Relaxed crystal structures

Pb3Eu2Te5 (I4/mmm), relaxed in r2SCAN+rVV10:
{"group": "I4/mmm", "cell": {"a": 4.597, "c": 32.633}, "sites": [["Pb", "2a", 0, 0, 0], ["Pb", "4e", 0, 0, 0.4003], ["Eu", "4e", 0, 0, 0.1995], ["Te", "2b", 0, 0, 0.5], ["Te", "4e", 0, 0, 0.0996], ["Te", "4e", 0, 0, 0.2999]]}
